Relaxed structures from a DFT study of Pt on Si's site next to interstitial C in Si (Fd-3m)

They can include metastable forms, forms that only their symmetry keeps from distorting, and reference structures, such as a clean host or a free molecule. Many lattices were held, and may come from another functional. Learned potentials proposed many of the starting structures, and made any amorphous part.

A supercell with the defect (1 C, 1 Pt and 215 Si atoms, charge +1, net moment 1 μB), relaxed in HSE06:
217
Lattice="16.3327 0 0 0 0 16.3327 0 -16.3327 0" pbc="T T T"
Si 8.85 -7.45 0.633
Si 6.161 -4.761 0.634
Si 6.123 -15.652 0.677
Si 0.728 -15.636 0.728
Si 11.575 -15.606 0.747
Si 3.406 -12.922 0.676
Si 8.847 -12.92 0.683
Si 14.307 -12.883 0.728
Si 0.688 -10.205 0.676
Si 6.128 -10.197 0.675
Si 11.567 -10.204 0.669
Si 3.414 -7.483 0.674
Si 14.291 -7.488 0.677
Si 0.691 -4.764 0.683
Si 11.547 -4.794 0.707
Si 8.816 -2.064 0.708
Si 3.407 -2.044 0.669
Si 14.337 -2.035 0.747
Si 4.764 -14.287 2.038
Si 2.045 -11.565 2.042
Si 7.485 -11.556 2.039
Si 4.767 -8.843 2.041
Si 10.206 -8.824 2.006
Si 15.657 -8.846 2.038
Si 2.054 -6.126 2.039
Si 7.488 -6.122 2.02
Si 4.786 -3.404 2.007
Si 10.186 -14.261 2.083
Si 15.664 -14.279 2.058
Si 12.925 -11.541 2.06
Si 12.934 -6.143 2.053
Si 10.207 -3.403 2.054
Si 15.682 -3.424 2.083
Si 2.07 -0.686 2.06
Si 7.468 -0.677 2.053
Si 12.934 -0.677 2.068
Si 8.833 -15.651 3.414
Si 3.412 -15.647 3.408
Si 14.302 -15.641 3.415
Si 0.69 -12.921 3.415
Si 6.124 -12.923 3.397
Si 11.572 -12.903 3.424
Si 3.406 -10.205 3.402
Si 8.847 -10.184 3.384
Si 14.296 -10.199 3.407
Si 0.688 -7.486 3.396
Si 6.131 -7.48 3.394
Si 11.564 -7.499 3.4
Si 3.427 -4.763 3.384
Si 8.839 -4.772 3.397
Si 14.292 -4.777 3.413
Si 0.707 -2.039 3.424
Si 6.113 -2.046 3.4
Si 11.567 -2.043 3.413
Si 2.048 -14.289 4.769
Si 7.473 -14.285 4.766
Si 12.932 -14.281 4.768
Si 4.763 -11.568 4.764
Si 15.654 -11.563 4.768
Si 10.198 -11.537 4.768
Si 12.926 -8.857 4.759
Si 2.043 -8.847 4.764
Si 7.487 -8.84 4.759
Si 4.77 -6.124 4.76
Si 10.201 -6.133 4.754
Si 15.658 -6.138 4.766
Si 2.073 -3.412 4.767
Si 7.478 -3.409 4.753
Si 12.931 -3.41 4.763
Si 4.753 -0.685 4.759
Si 10.201 -0.68 4.763
Si 15.663 -0.679 4.768
Si 0.689 -15.651 6.128
Si 6.095 -15.648 6.108
Si 11.565 -15.648 6.114
Si 3.403 -12.928 6.13
Si 8.838 -12.915 6.114
Si 14.293 -12.922 6.128
Si 0.683 -10.208 6.129
Si 6.125 -10.205 6.12
Si 11.566 -10.192 6.142
Si 3.406 -7.485 6.12
Si 8.845 -7.485 6.128
Si 14.295 -7.516 6.107
Si 0.696 -4.773 6.114
Si 6.126 -4.765 6.128
Si 11.562 -4.776 6.109
Si 3.419 -2.044 6.142
Si 8.835 -2.048 6.109
Si 14.296 -2.046 6.113
Si 12.92 -6.166 7.441
Si 7.445 -0.691 7.442
Si 4.755 -14.293 7.494
Si 10.202 -14.282 7.463
Si 15.657 -14.287 7.481
Si 2.04 -11.571 7.491
Si 7.48 -11.565 7.487
Si 12.926 -11.564 7.489
Si 15.651 -8.856 7.494
Si 4.763 -8.848 7.482
Si 10.2 -8.829 7.509
Si 2.046 -6.13 7.486
Si 7.484 -6.127 7.489
Si 4.782 -3.411 7.51
Si 10.197 -3.414 7.463
Si 15.662 -3.409 7.463
Si 2.046 -0.685 7.489
Si 12.928 -0.683 7.461
Si 14.287 -15.656 8.82
Si 8.775 -15.638 8.76
Si 6.117 -12.926 8.848
Si 11.56 -12.93 8.837
Si 3.402 -10.209 8.845
Si 0.685 -7.494 8.848
Si 6.123 -7.488 8.846
Si 8.848 -4.763 8.848
Si 14.306 -4.836 8.759
Si 0.681 -2.05 8.837
Si 11.561 -2.05 8.803
Si 3.397 -15.655 8.859
Si 0.678 -12.933 8.853
Si 8.842 -10.208 8.853
Si 14.288 -10.214 8.858
Si 11.572 -7.463 8.873
Si 3.402 -4.768 8.854
Si 6.148 -2.039 8.873
Si 12.928 -3.497 10.082
Si 10.115 -0.683 10.083
Si 2.024 -14.303 10.221
Si 7.486 -14.292 10.197
Si 12.929 -14.301 10.178
Si 4.755 -11.571 10.211
Si 10.207 -11.572 10.208
Si 15.641 -11.587 10.221
Si 2.04 -8.856 10.211
Si 7.481 -8.846 10.21
Si 12.924 -8.844 10.216
Si 4.765 -6.13 10.21
Si 15.651 -6.125 10.197
Si 2.038 -3.403 10.208
Si 4.767 -0.686 10.216
Si 15.643 -0.682 10.178
Si 10.196 -6.086 10.254
Si 7.525 -3.415 10.254
Si 11.445 -15.647 11.405
Si 14.296 -2.166 11.404
Si 0.651 -15.671 11.579
Si 6.146 -15.666 11.561
Si 14.272 -12.959 11.579
Si 3.398 -12.941 11.57
Si 8.853 -12.94 11.569
Si 0.67 -10.213 11.571
Si 6.122 -10.209 11.568
Si 11.566 -10.211 11.572
Si 3.402 -7.489 11.569
Si 8.84 -7.482 11.573
Si 14.278 -7.465 11.56
Si 0.671 -4.758 11.57
Si 6.129 -4.77 11.573
Si 11.547 -4.672 11.597
Si 8.939 -2.064 11.597
Si 3.399 -2.045 11.572
Si 12.42 -1.191 12.383
Si 4.776 -14.301 12.933
Si 10.223 -14.311 12.922
Si 2.025 -11.585 12.94
Si 7.488 -11.572 12.924
Si 12.929 -11.574 12.929
Si 4.776 -8.835 12.93
Si 10.206 -8.844 12.925
Si 15.642 -8.834 12.933
Si 2.039 -6.123 12.925
Si 7.541 -6.07 12.94
Si 12.905 -6.092 12.943
Si 4.766 -3.405 12.925
Si 15.633 -3.388 12.922
Si 2.037 -0.681 12.929
Si 7.52 -0.705 12.944
Si 15.586 -14.357 12.953
Pt 10.588 -3.022 13.06
C 13.051 -0.559 13.991
Si 9.017 -4.594 14.099
Si 3.403 -15.654 14.287
Si 8.839 -15.632 14.289
Si 0.647 -12.964 14.29
Si 6.123 -12.924 14.29
Si 11.581 -12.941 14.291
Si 3.403 -10.207 14.287
Si 8.847 -10.208 14.285
Si 14.29 -10.208 14.287
Si 0.687 -7.487 14.29
Si 6.153 -7.457 14.281
Si 11.565 -7.48 14.286
Si 3.403 -4.764 14.286
Si 14.311 -4.772 14.288
Si 0.67 -2.03 14.291
Si 6.131 -2.046 14.287
Si 14.284 -15.658 14.478
Si 11.874 -1.736 14.703
Si 4.766 -11.56 15.65
Si 10.209 -11.574 15.642
Si 7.49 -8.838 15.641
Si 12.931 -8.844 15.645
Si 4.773 -6.121 15.641
Si 10.206 -6.066 15.584
Si 2.037 -3.402 15.642
Si 7.545 -3.405 15.585
Si 4.767 -0.68 15.645
Si 2.047 -14.288 15.652
Si 7.48 -14.278 15.658
Si 12.927 -14.228 15.735
Si 15.656 -11.564 15.652
Si 2.05 -8.845 15.65
Si 15.665 -6.131 15.658
Si 15.715 -0.683 15.735
Si 13.007 -3.494 15.762
Si 10.115 -0.603 15.762
